Relaxed structures from a DFT study of an adlayer of cod on Pt(111)

They can include metastable forms and reference structures, such as a clean host or a free molecule. Learned potentials proposed many of the starting structures, and made any amorphous part.

A slab (C24H36Pt100), relaxed in rev-vdW-DF2 with the first 50 atoms held:
160
Lattice="13.9799 0 0 -6.99 12.107 0 0 0 27.5" pbc="T T F"
Pt 0 0 6
Pt 2.796 0 6
Pt 5.592 0 6
Pt 8.388 0 6
Pt 11.184 0 6
Pt -1.398 2.421 6
Pt 1.398 2.421 6
Pt 4.194 2.421 6
Pt 6.99 2.421 6
Pt 9.786 2.421 6
Pt -2.796 4.843 6
Pt 0 4.843 6
Pt 2.796 4.843 6
Pt 5.592 4.843 6
Pt 8.388 4.843 6
Pt -4.194 7.264 6
Pt -1.398 7.264 6
Pt 1.398 7.264 6
Pt 4.194 7.264 6
Pt 6.99 7.264 6
Pt -5.592 9.686 6
Pt -2.796 9.686 6
Pt 0 9.686 6
Pt 2.796 9.686 6
Pt 5.592 9.686 6
Pt 0 1.614 8.283
Pt 2.796 1.614 8.283
Pt 5.592 1.614 8.283
Pt 8.388 1.614 8.283
Pt 11.184 1.614 8.283
Pt -1.398 4.036 8.283
Pt 1.398 4.036 8.283
Pt 4.194 4.036 8.283
Pt 6.99 4.036 8.283
Pt 9.786 4.036 8.283
Pt -2.796 6.457 8.283
Pt 0 6.457 8.283
Pt 2.796 6.457 8.283
Pt 5.592 6.457 8.283
Pt 8.388 6.457 8.283
Pt -4.194 8.878 8.283
Pt -1.398 8.878 8.283
Pt 1.398 8.878 8.283
Pt 4.194 8.878 8.283
Pt 6.99 8.878 8.283
Pt -5.592 11.3 8.283
Pt -2.796 11.3 8.283
Pt 0 11.3 8.283
Pt 2.796 11.3 8.283
Pt 5.592 11.3 8.283
Pt -1.374 5.609 10.526
Pt 4.178 5.63 10.547
Pt 9.797 5.645 10.491
Pt 0.044 8.036 10.531
Pt -2.783 8.082 10.488
Pt -1.375 10.517 10.535
Pt 1.411 10.514 10.533
Pt 4.208 10.474 10.531
Pt 4.216 0.777 10.56
Pt 6.998 0.836 10.598
Pt 9.752 0.809 10.582
Pt 12.61 0.794 10.565
Pt 0.019 3.224 10.623
Pt 2.793 3.196 10.55
Pt 5.629 3.234 10.551
Pt 8.384 3.237 10.554
Pt 11.164 3.174 10.566
Pt 1.415 5.615 10.595
Pt 6.984 5.728 10.553
Pt 2.779 8.025 10.577
Pt 5.602 8.098 10.612
Pt 8.369 8.104 10.552
Pt -4.221 10.507 10.555
Pt 7.003 10.522 10.597
Pt 1.374 0.835 10.666
Pt -4.156 7.243 12.743
Pt -1.424 7.273 12.739
Pt 11.14 0.021 12.761
Pt 4.246 2.389 12.763
Pt 12.564 2.4 12.846
Pt 11.159 4.82 12.782
Pt 5.622 4.896 12.798
Pt 8.39 4.922 12.761
Pt 4.21 7.258 12.836
Pt 0.016 9.597 12.752
Pt 2.78 9.627 12.79
Pt -2.758 9.695 12.778
Pt 2.826 0.009 12.853
Pt -0.033 4.835 12.944
Pt 2.837 4.784 12.937
Pt -5.538 9.673 12.943
Pt 5.57 9.723 12.941
Pt 5.657 0.011 12.984
Pt 9.73 2.409 13.001
Pt 7.013 2.489 12.994
Pt 1.388 12.042 12.991
Pt 1.398 2.446 13.119
Pt 1.415 7.162 13.082
Pt 7.002 7.354 13.1
Pt 7.009 12.066 13.11
H 3.947 3.664 14.931
C 2.953 4.152 14.938
C -0.173 5.507 14.927
H -1.166 5.997 14.905
H -4.419 8.548 14.929
C 8.567 9.034 14.94
C 5.437 10.38 14.931
H 4.44 10.863 14.91
C 9.076 2.489 15.026
C 7.618 2.854 14.989
H 7.557 3.957 15.003
H 0.829 10.543 14.976
C 0.768 11.647 14.974
C -0.69 12.012 15.011
C 1.918 3.07 15.099
C 0.863 6.588 15.073
C 7.534 7.951 15.088
C 6.466 11.466 15.091
H 12.942 0.304 15.348
H 9.677 3.382 15.276
H 8.044 7.002 15.336
H 0.355 7.54 15.311
H -1.292 11.117 15.252
H 2.427 2.125 15.365
H 10.553 1.022 15.47
H 4.822 1.367 15.466
H -1.204 3.776 15.522
H 3.983 5.889 15.51
H 4.408 8.644 15.513
H -4.393 10.776 15.521
C 5.806 1.065 15.863
C 9.568 1.321 15.868
C -0.315 4.326 15.877
C 3.093 5.347 15.872
C 5.296 9.191 15.874
C -5.279 10.224 15.88
C 8.706 0.056 16.06
C 6.668 2.327 16.067
C 0.812 3.304 16.113
C 1.966 6.373 16.093
C 6.426 8.169 16.103
C -6.412 11.242 16.11
H 1.056 0.108 16.314
H 0.33 2.334 16.318
H 5.964 3.147 16.293
H 5.949 7.194 16.299
H 2.444 7.347 16.286
H 2.419 11.342 16.279
H 5.593 0.652 16.871
H 9.78 1.724 16.88
H -0.603 4.742 16.866
H 3.38 4.944 16.867
H 5.008 9.601 16.866
H -4.989 9.817 16.872
H 8.098 0.172 16.977
H 7.273 2.203 16.984
H 1.434 6.117 17.032
H 6.954 8.43 17.043
H 7.037 10.976 17.047
H 1.342 3.57 17.051

A slab (C24H36Pt100), relaxed in rev-vdW-DF2 with the first 50 atoms held:
160
Lattice="13.9799 0 0 -6.99 12.107 0 0 0 27.5" pbc="T T F"
Pt 0 0 6
Pt 2.796 0 6
Pt 5.592 0 6
Pt 8.388 0 6
Pt 11.184 0 6
Pt -1.398 2.421 6
Pt 1.398 2.421 6
Pt 4.194 2.421 6
Pt 6.99 2.421 6
Pt 9.786 2.421 6
Pt -2.796 4.843 6
Pt 0 4.843 6
Pt 2.796 4.843 6
Pt 5.592 4.843 6
Pt 8.388 4.843 6
Pt -4.194 7.264 6
Pt -1.398 7.264 6
Pt 1.398 7.264 6
Pt 4.194 7.264 6
Pt 6.99 7.264 6
Pt -5.592 9.686 6
Pt -2.796 9.686 6
Pt 0 9.686 6
Pt 2.796 9.686 6
Pt 5.592 9.686 6
Pt 0 1.614 8.283
Pt 2.796 1.614 8.283
Pt 5.592 1.614 8.283
Pt 8.388 1.614 8.283
Pt 11.184 1.614 8.283
Pt -1.398 4.036 8.283
Pt 1.398 4.036 8.283
Pt 4.194 4.036 8.283
Pt 6.99 4.036 8.283
Pt 9.786 4.036 8.283
Pt -2.796 6.457 8.283
Pt 0 6.457 8.283
Pt 2.796 6.457 8.283
Pt 5.592 6.457 8.283
Pt 8.388 6.457 8.283
Pt -4.194 8.878 8.283
Pt -1.398 8.878 8.283
Pt 1.398 8.878 8.283
Pt 4.194 8.878 8.283
Pt 6.99 8.878 8.283
Pt -5.592 11.3 8.283
Pt -2.796 11.3 8.283
Pt 0 11.3 8.283
Pt 2.796 11.3 8.283
Pt 5.592 11.3 8.283
Pt 7.006 0.81 10.525
Pt 12.602 0.795 10.503
Pt 0.073 3.193 10.547
Pt -1.417 5.602 10.54
Pt 7.012 5.617 10.536
Pt 1.395 5.692 10.537
Pt -2.83 8.036 10.544
Pt 8.409 8.039 10.532
Pt -0.004 8.066 10.548
Pt 5.567 8.064 10.522
Pt 4.164 10.497 10.535
Pt 7.012 10.494 10.497
Pt 1.474 0.807 10.641
Pt 4.196 0.796 10.648
Pt 9.787 0.86 10.566
Pt 2.819 3.228 10.558
Pt 5.564 3.205 10.564
Pt 8.401 3.248 10.616
Pt 11.202 3.22 10.556
Pt 9.801 5.61 10.604
Pt 4.199 5.695 10.554
Pt 2.771 8.086 10.601
Pt -4.16 10.518 10.551
Pt -1.347 10.466 10.566
Pt 1.418 10.48 10.615
Pt 6.929 7.285 12.75
Pt 5.646 9.722 12.748
Pt 0.006 0.001 12.783
Pt 8.432 0.035 12.837
Pt 11.208 0.039 12.802
Pt -1.315 2.387 12.774
Pt 6.985 2.428 12.839
Pt 0.025 4.819 12.786
Pt 2.796 4.888 12.758
Pt 5.57 4.861 12.8
Pt -1.426 7.209 12.756
Pt -2.757 9.609 12.777
Pt 8.404 9.629 12.757
Pt -1.307 12.09 12.806
Pt 1.469 2.433 13.036
Pt 4.202 2.443 13.027
Pt 9.803 2.471 13.01
Pt -2.747 4.776 13.006
Pt 8.337 4.861 13.009
Pt 9.78 7.18 12.989
Pt 1.349 7.26 13
Pt 4.138 7.321 12.993
Pt 0.064 9.654 13.004
Pt 2.856 9.736 13.011
Pt -4.146 12.041 13.15
C 2.088 2.728 15.037
C 3.605 2.716 15.036
C 10.194 2.987 15.036
H -1.753 3.556 15.01
C 11.245 4.062 14.998
C 8.313 5.608 14.984
H 7.331 6.115 14.987
C 9.365 6.685 15.015
H -0.208 7.011 14.995
C 0.719 7.613 14.989
C 3.922 7.935 15.018
C 0.308 9.06 15.029
C 3.516 9.383 14.987
H 4.444 9.984 14.99
H -5.285 10.591 15.08
H -3.033 10.572 15.081
H 0.187 0.271 15.232
H 5.495 0.261 15.203
H 1.759 3.774 15.159
H 3.95 3.755 15.164
C -4.858 11.601 15.195
C -3.443 11.59 15.193
H 10.662 2.018 15.286
H 8.894 7.655 15.256
H 4.999 7.857 15.255
H -0.766 9.132 15.284
H 8.177 2.457 15.47
H 3.393 5.926 15.478
H -2.608 7.228 15.471
H 0.856 11.073 15.47
C 1.111 0.392 15.835
C 4.579 0.374 15.824
C 8.935 3.149 15.875
C -3.364 6.53 15.868
C 3.165 6.93 15.872
C 1.073 10.07 15.874
C 1.336 1.888 16.059
C 4.347 1.866 16.058
C 8.282 4.533 16.072
C -2.705 5.15 16.074
C 1.639 7.046 16.072
C 2.597 9.945 16.075
H 0.334 2.335 16.178
H 5.345 2.317 16.192
H 7.218 4.341 16.29
H -1.642 5.348 16.291
H 1.28 6.025 16.287
H 2.959 10.963 16.294
H -6.117 12.034 16.814
H -2.152 12.011 16.795
H 9.171 2.756 16.886
H -3.615 6.921 16.876
H 3.627 6.955 16.881
H 0.612 10.059 16.884
H 1.841 2.037 17.034
H 3.828 2.003 17.027
H 10.867 4.692 16.994
H 8.693 4.998 16.988
H 1.44 7.628 16.991
H 2.794 9.356 16.99

A slab (C24H36Pt100), relaxed in rev-vdW-DF2 with the first 50 atoms held:
160
Lattice="13.9799 0 0 -6.99 12.107 0 0 0 27.5" pbc="T T F"
Pt 0 0 6
Pt 2.796 0 6
Pt 5.592 0 6
Pt 8.388 0 6
Pt 11.184 0 6
Pt -1.398 2.421 6
Pt 1.398 2.421 6
Pt 4.194 2.421 6
Pt 6.99 2.421 6
Pt 9.786 2.421 6
Pt -2.796 4.843 6
Pt 0 4.843 6
Pt 2.796 4.843 6
Pt 5.592 4.843 6
Pt 8.388 4.843 6
Pt -4.194 7.264 6
Pt -1.398 7.264 6
Pt 1.398 7.264 6
Pt 4.194 7.264 6
Pt 6.99 7.264 6
Pt -5.592 9.686 6
Pt -2.796 9.686 6
Pt 0 9.686 6
Pt 2.796 9.686 6
Pt 5.592 9.686 6
Pt 0 1.614 8.283
Pt 2.796 1.614 8.283
Pt 5.592 1.614 8.283
Pt 8.388 1.614 8.283
Pt 11.184 1.614 8.283
Pt -1.398 4.036 8.283
Pt 1.398 4.036 8.283
Pt 4.194 4.036 8.283
Pt 6.99 4.036 8.283
Pt 9.786 4.036 8.283
Pt -2.796 6.457 8.283
Pt 0 6.457 8.283
Pt 2.796 6.457 8.283
Pt 5.592 6.457 8.283
Pt 8.388 6.457 8.283
Pt -4.194 8.878 8.283
Pt -1.398 8.878 8.283
Pt 1.398 8.878 8.283
Pt 4.194 8.878 8.283
Pt 6.99 8.878 8.283
Pt -5.592 11.3 8.283
Pt -2.796 11.3 8.283
Pt 0 11.3 8.283
Pt 2.796 11.3 8.283
Pt 5.592 11.3 8.283
Pt 1.369 0.767 10.539
Pt 9.801 0.768 10.538
Pt 4.189 0.854 10.538
Pt 2.791 3.226 10.55
Pt 8.364 3.231 10.52
Pt 11.2 3.191 10.524
Pt -1.361 5.667 10.536
Pt 6.964 5.658 10.536
Pt 9.818 5.669 10.521
Pt 2.803 8.067 10.535
Pt -4.136 10.473 10.541
Pt -1.383 10.498 10.549
Pt 7.008 10.474 10.549
Pt 12.588 0.76 10.6
Pt 6.997 0.856 10.554
Pt -0.039 3.196 10.553
Pt 5.569 3.246 10.6
Pt 1.447 5.62 10.574
Pt 4.212 5.638 10.616
Pt 8.444 8.042 10.557
Pt -2.749 8.082 10.599
Pt 0.001 8.06 10.614
Pt 5.602 8.114 10.57
Pt 1.363 10.468 10.569
Pt 4.203 10.5 10.616
Pt 9.718 2.436 12.745
Pt 11.221 4.759 12.74
Pt 8.457 4.891 12.739
Pt 8.349 -0.001 12.809
Pt 5.593 0.05 12.758
Pt 1.364 2.376 12.758
Pt 0.036 4.787 12.81
Pt 1.437 7.229 12.846
Pt 4.216 7.294 12.838
Pt 7.033 7.298 12.807
Pt -5.521 9.656 12.768
Pt 2.771 9.671 12.838
Pt -4.181 12.1 12.782
Pt 11.117 0.004 13.003
Pt 12.572 2.324 12.984
Pt 4.144 2.425 12.998
Pt 6.933 2.479 12.991
Pt 2.849 4.815 13.012
Pt 5.65 4.899 13.004
Pt -1.352 7.186 13.003
Pt -4.093 7.28 12.985
Pt -2.748 9.725 12.997
Pt -0.029 9.655 13.006
Pt 5.603 9.725 13.007
Pt -6.953 12.041 12.998
C 11.092 0.75 14.979
H 10.106 1.252 14.983
C 12.139 1.831 15.009
H 2.598 2.156 14.999
C 3.521 2.764 14.991
C 6.723 3.105 15.013
C 3.103 4.208 15.034
C 6.309 4.551 14.981
H 7.234 5.156 14.984
H -1.923 5.684 14.983
C -1.985 6.788 14.979
C -3.445 7.151 15.009
C -0.682 9.736 15.029
C -2.142 10.095 14.99
C 5.998 10.249 15.031
H -5.952 10.833 15.003
H -2.207 11.198 14.999
C 7.042 11.331 14.992
H 11.663 2.801 15.242
H 7.801 3.033 15.245
H 9.934 6.253 15.241
H 2.028 4.278 15.285
H 6.472 9.282 15.281
H -0.084 10.632 15.279
H 6.218 1.094 15.49
H 0.156 2.393 15.479
H 3.628 6.223 15.484
H 0.802 8.274 15.477
H -4.935 8.593 15.486
H 3.987 9.702 15.473
C -0.595 1.685 15.868
C 5.975 2.099 15.874
C 3.862 5.22 15.878
C -3.944 8.3 15.87
C -0.184 8.573 15.873
C 4.74 10.402 15.872
C 0.076 0.31 16.069
C 4.448 2.2 16.07
C 5.389 5.11 16.069
C -1.042 7.306 16.067
C -3.093 9.572 16.069
C 4.077 11.781 16.067
H 1.138 0.516 16.284
H 4.097 1.176 16.282
H 5.743 6.132 16.283
H -0.333 6.488 16.281
H -3.804 10.387 16.283
H 3.014 11.58 16.283
H -0.855 2.069 16.876
H 6.434 2.139 16.883
H 3.408 5.197 16.891
H -4.139 7.881 16.879
H 0.026 8.979 16.885
H 4.983 10.015 16.884
H 11.472 0.143 16.983
H 4.243 2.777 16.991
H 5.596 4.527 16.986
H -1.65 7.419 16.984
H -2.49 9.46 16.989
H 6.664 11.954 16.99

A slab (C24H36Pt100), relaxed in rev-vdW-DF2 with the first 50 atoms held:
160
Lattice="13.9799 0 0 -6.99 12.107 0 0 0 27.5" pbc="T T F"
Pt 0 0 6
Pt 2.796 0 6
Pt 5.592 0 6
Pt 8.388 0 6
Pt 11.184 0 6
Pt -1.398 2.421 6
Pt 1.398 2.421 6
Pt 4.194 2.421 6
Pt 6.99 2.421 6
Pt 9.786 2.421 6
Pt -2.796 4.843 6
Pt 0 4.843 6
Pt 2.796 4.843 6
Pt 5.592 4.843 6
Pt 8.388 4.843 6
Pt -4.194 7.264 6
Pt -1.398 7.264 6
Pt 1.398 7.264 6
Pt 4.194 7.264 6
Pt 6.99 7.264 6
Pt -5.592 9.686 6
Pt -2.796 9.686 6
Pt 0 9.686 6
Pt 2.796 9.686 6
Pt 5.592 9.686 6
Pt 0 1.614 8.283
Pt 2.796 1.614 8.283
Pt 5.592 1.614 8.283
Pt 8.388 1.614 8.283
Pt 11.184 1.614 8.283
Pt -1.398 4.036 8.283
Pt 1.398 4.036 8.283
Pt 4.194 4.036 8.283
Pt 6.99 4.036 8.283
Pt 9.786 4.036 8.283
Pt -2.796 6.457 8.283
Pt 0 6.457 8.283
Pt 2.796 6.457 8.283
Pt 5.592 6.457 8.283
Pt 8.388 6.457 8.283
Pt -4.194 8.878 8.283
Pt -1.398 8.878 8.283
Pt 1.398 8.878 8.283
Pt 4.194 8.878 8.283
Pt 6.99 8.878 8.283
Pt -5.592 11.3 8.283
Pt -2.796 11.3 8.283
Pt 0 11.3 8.283
Pt 2.796 11.3 8.283
Pt 5.592 11.3 8.283
Pt 1.396 0.834 10.533
Pt 4.231 0.817 10.529
Pt 12.586 0.834 10.531
Pt 2.759 3.215 10.534
Pt 4.208 5.626 10.548
Pt 1.35 5.653 10.543
Pt 2.839 8.025 10.539
Pt 8.387 8.025 10.537
Pt -2.793 8.086 10.511
Pt -4.17 10.497 10.502
Pt 1.421 10.493 10.549
Pt 6.985 10.456 10.523
Pt 7.014 0.83 10.592
Pt 9.782 0.789 10.551
Pt 8.374 3.209 10.599
Pt 11.207 3.222 10.613
Pt -0.021 3.258 10.6
Pt 5.628 3.259 10.607
Pt 7.003 5.648 10.622
Pt 9.821 5.601 10.579
Pt -1.402 5.664 10.561
Pt 5.606 8.02 10.6
Pt 0.014 8.143 10.557
Pt -1.349 10.536 10.611
Pt 4.248 10.452 10.552
Pt -5.508 9.686 12.748
Pt 7.01 12.022 12.742
Pt 2.785 0.011 12.777
Pt 9.812 2.394 12.842
Pt 4.14 2.475 12.755
Pt 2.745 4.837 12.754
Pt -4.129 7.252 12.81
Pt 1.391 7.302 12.8
Pt -1.381 7.359 12.776
Pt 2.85 9.629 12.76
Pt -2.769 9.713 12.824
Pt 4.237 12.052 12.783
Pt 5.569 0.05 12.935
Pt 8.434 4.809 12.865
Pt 1.454 12.071 12.931
Pt 1.329 2.443 12.977
Pt 12.59 2.354 13.008
Pt -2.74 4.817 13.017
Pt -0.026 4.915 12.996
Pt 5.602 4.879 13.01
Pt 4.176 7.213 12.992
Pt 7.081 7.251 13.01
Pt 5.643 9.585 12.988
Pt 7.016 2.371 13.096
Pt 0.019 9.77 13.096
C 5.432 0.696 14.924
H 4.437 1.187 14.909
H 2.557 10.968 14.927
C 1.563 11.451 14.936
H 13.173 0.862 14.99
C -0.748 1.966 14.988
C 0.709 2.338 15.008
C -2.084 4.9 15.04
C -0.63 5.279 14.99
C 5.196 5.421 15.028
H 3.171 6.023 14.997
H -0.582 6.383 15.002
C 4.161 6.513 14.987
C 7.118 8.003 14.984
H 8.11 8.49 14.986
C 6.082 9.092 15.012
C 6.466 1.78 15.082
C 0.534 10.366 15.087
H 1.319 1.446 15.242
H 6.567 10.059 15.238
H 5.953 2.721 15.339
H 4.701 4.466 15.284
H -2.69 5.789 15.29
H 1.044 9.418 15.34
H 9.572 1.089 15.491
H 10.443 3.402 15.471
H 2.187 3.8 15.457
H 7.203 4.859 15.482
H 4.109 9.693 15.525
H -2.595 11.07 15.507
C 8.693 0.539 15.869
C 1.202 3.501 15.855
C 11.415 3.728 15.882
C 6.45 5.561 15.881
C 4.846 8.958 15.885
C -1.703 11.613 15.865
C 7.563 1.555 16.105
C 12.306 2.487 16.089
C 0.343 4.768 16.056
C 7.125 6.933 16.078
C 4.139 7.597 16.065
C -0.58 10.584 16.094
H 11.625 1.66 16.349
H 8.039 2.528 16.315
H 1.052 5.591 16.251
H 8.183 6.723 16.306
H 3.076 7.825 16.258
H -1.064 9.611 16.278
H 8.998 0.139 16.859
H 1.414 3.092 16.864
H 11.181 4.13 16.89
H 6.199 5.176 16.891
H 5.132 9.312 16.897
H -1.988 12.024 16.857
H 7.029 1.282 17.038
H -1.045 2.641 16.985
H -0.243 4.66 16.987
H 4.511 7.121 16.992
H 6.714 7.409 16.988
H -0.057 10.836 17.039

A slab (C32H48Pt100), relaxed in rev-vdW-DF2 with the first 50 atoms held:
180
Lattice="13.9799 0 0 -6.99 12.107 0 0 0 27.5" pbc="T T F"
Pt 0 0 6
Pt 2.796 0 6
Pt 5.592 0 6
Pt 8.388 0 6
Pt 11.184 0 6
Pt -1.398 2.421 6
Pt 1.398 2.421 6
Pt 4.194 2.421 6
Pt 6.99 2.421 6
Pt 9.786 2.421 6
Pt -2.796 4.843 6
Pt 0 4.843 6
Pt 2.796 4.843 6
Pt 5.592 4.843 6
Pt 8.388 4.843 6
Pt -4.194 7.264 6
Pt -1.398 7.264 6
Pt 1.398 7.264 6
Pt 4.194 7.264 6
Pt 6.99 7.264 6
Pt -5.592 9.686 6
Pt -2.796 9.686 6
Pt 0 9.686 6
Pt 2.796 9.686 6
Pt 5.592 9.686 6
Pt 0 1.614 8.283
Pt 2.796 1.614 8.283
Pt 5.592 1.614 8.283
Pt 8.388 1.614 8.283
Pt 11.184 1.614 8.283
Pt -1.398 4.036 8.283
Pt 1.398 4.036 8.283
Pt 4.194 4.036 8.283
Pt 6.99 4.036 8.283
Pt 9.786 4.036 8.283
Pt -2.796 6.457 8.283
Pt 0 6.457 8.283
Pt 2.796 6.457 8.283
Pt 5.592 6.457 8.283
Pt 8.388 6.457 8.283
Pt -4.194 8.878 8.283
Pt -1.398 8.878 8.283
Pt 1.398 8.878 8.283
Pt 4.194 8.878 8.283
Pt 6.99 8.878 8.283
Pt -5.592 11.3 8.283
Pt -2.796 11.3 8.283
Pt 0 11.3 8.283
Pt 2.796 11.3 8.283
Pt 5.592 11.3 8.283
Pt 1.415 0.804 10.523
Pt 6.958 0.806 10.538
Pt 9.806 0.801 10.531
Pt 8.366 3.219 10.513
Pt 1.394 5.626 10.528
Pt -0.022 8.04 10.529
Pt 2.825 8.108 10.535
Pt 5.631 8.064 10.544
Pt 1.417 10.48 10.525
Pt 4.222 10.513 10.544
Pt 7.018 10.496 10.521
Pt 4.209 0.815 10.59
Pt 12.559 0.853 10.601
Pt 2.823 3.209 10.555
Pt -0.033 3.253 10.579
Pt 11.183 3.256 10.564
Pt 4.211 5.646 10.553
Pt 6.985 5.634 10.552
Pt 9.819 5.649 10.573
Pt -1.415 5.654 10.605
Pt 8.397 8.04 10.567
Pt -2.772 8.095 10.643
Pt -4.16 10.493 10.606
Pt -1.411 10.491 10.553
Pt 5.554 3.242 10.652
Pt 8.369 0.021 12.747
Pt 1.467 7.29 12.743
Pt 0.042 9.639 12.737
Pt 13.964 0.021 12.775
Pt 6.981 2.425 12.845
Pt 9.746 2.395 12.771
Pt 1.365 2.469 12.752
Pt 2.831 4.833 12.802
Pt 8.397 4.827 12.797
Pt -4.179 7.278 12.849
Pt 4.198 7.277 12.789
Pt -5.584 9.679 12.83
Pt 5.636 9.672 12.789
Pt 2.769 0.017 12.919
Pt -1.377 12.058 12.936
Pt -1.423 2.482 13.015
Pt 11.148 4.825 13.032
Pt 0.041 4.881 12.985
Pt 5.61 4.857 13.034
Pt -1.374 7.218 13.016
Pt 6.993 7.236 12.975
Pt 2.838 9.718 12.966
Pt 4.198 12.082 12.978
Pt 4.2 2.356 13.109
Pt -2.794 9.725 13.105
C 2.621 0.632 14.919
H 1.622 1.107 14.893
H -0.253 10.935 14.923
C -1.246 11.421 14.932
C 12.187 3.009 15.039
H 10.161 3.63 15.049
C 11.157 4.105 15.027
C 5.917 5.464 15.046
C 0.116 5.61 14.967
H 1.104 6.108 14.952
C -0.922 6.699 15.032
C 6.6 6.805 15.003
C 2.871 10.42 14.968
H 1.863 10.866 15.048
C 3.891 11.524 15.011
C 3.639 1.728 15.084
C -2.27 10.329 15.091
H 5.742 10.415 15.236
H 11.703 2.055 15.308
H 3.106 2.662 15.342
H 5.884 7.601 15.263
H -0.423 7.655 15.279
H 10.412 0.349 15.372
H 6.605 4.671 15.391
H 8.668 6.3 15.387
H -1.749 9.394 15.358
H 12.862 0.035 15.537
H 6.763 1.061 15.511
H 0.19 2.413 15.522
H 3.97 6.282 15.514
H -2.948 7.21 15.488
H 2.425 8.384 15.537
H -5.389 10.988 15.481
H 4.045 4.519 15.579
H 8.244 7.982 15.743
C 5.221 11.27 15.711
C 4.605 5.434 15.828
C 7.881 6.942 15.819
C 5.88 0.505 15.872
C -0.536 3.157 15.886
C -2.165 6.55 15.899
C 2.977 9.25 15.94
C -4.515 11.548 15.858
C 0.188 4.515 16.034
H 4.019 8.918 16.046
C 4.741 1.516 16.105
C -2.771 5.157 16.138
C -3.377 10.544 16.107
H 1.259 4.282 16.16
H 5.211 2.492 16.308
H -3.842 9.567 16.316
H 10.173 5.324 16.473
H -4.828 11.955 16.844
H 6.175 0.098 16.863
H -0.803 2.817 16.909
H -1.921 6.972 16.896
H 4.212 1.245 17.042
H -2.264 4.688 17
H -0.124 4.987 16.985
H -2.852 10.825 17.043
H 1.234 9.595 17.158
C 5.117 10.993 17.249
C 7.68 6.556 17.309
C 2.329 9.611 17.301
C 4.809 5.469 17.368
H 7.541 5.463 17.372
H 5.162 9.908 17.419
H 5.53 4.676 17.639
H 6.014 11.416 17.729
H 3.851 5.187 17.835
C 5.254 6.796 17.924
H 8.607 6.793 17.857
C 6.51 7.263 17.925
C 2.689 10.94 17.922
C 3.883 11.547 17.903
H 2.538 8.792 18.018
H 4.467 7.431 18.346
H 6.699 8.26 18.339
H 10.957 0.422 18.38
H 1.869 11.452 18.438
